Relaxed crystal structures

SmMgZn2 (Fm-3m), relaxed in r2SCAN:
{"group": "Fm-3m", "cell": {"a": 6.866}, "sites": [["Sm", "4a", 0, 0, 0], ["Mg", "4b", 0.5, 0.5, 0.5], ["Zn", "8c", 0.25, 0.25, 0.25]]}

SmMgSn2 (P4/mmm), relaxed in r2SCAN:
{"group": "P4/mmm", "cell": {"a": 4.791, "c": 4.41}, "sites": [["Sm", "1a", 0, 0, 0], ["Mg", "1c", 0.5, 0.5, 0], ["Sn", "2e", 0, 0.5, 0.5]]}

LiSmSn2 (Cmcm), relaxed in r2SCAN:
{"group": "Cmcm", "cell": {"a": 4.48, "b": 19.054, "c": 4.476}, "sites": [["Sm", "4c", 0, 0.1075, 0.25], ["Li", "4c", 0, 0.3252, 0.25], ["Sn", "4c", 0, 0.4556, 0.25], ["Sn", "4c", 0, 0.7497, 0.25]]}

SmTlPb2 (P4/mmm), relaxed in r2SCAN:
{"group": "P4/mmm", "cell": {"a": 4.808, "c": 4.927}, "sites": [["Sm", "1a", 0, 0, 0], ["Tl", "1c", 0.5, 0.5, 0], ["Pb", "2e", 0, 0.5, 0.5]]}

SmTlPb2 (P4/mmm), relaxed in PBEsol:
{"group": "P4/mmm", "cell": {"a": 4.762, "c": 4.834}, "sites": [["Sm", "1a", 0, 0, 0], ["Tl", "1c", 0.5, 0.5, 0], ["Pb", "2e", 0, 0.5, 0.5]]}

SmTlPb2 (P4/mmm), relaxed in r2SCAN:
{"group": "P4/mmm", "cell": {"a": 4.832, "c": 9.758}, "sites": [["Sm", "2g", 0, 0, 0.2465], ["Pb", "2h", 0.5, 0.5, 0.2563], ["Pb", "2f", 0, 0.5, 0], ["Tl", "2e", 0, 0.5, 0.5]]}

SmTlPb2 (I4/mmm), relaxed in r2SCAN:
{"group": "I4/mmm", "cell": {"a": 4.723, "c": 10.224}, "sites": [["Sm", "2a", 0, 0, 0], ["Tl", "2b", 0, 0, 0.5], ["Pb", "4d", 0, 0.5, 0.25]]}
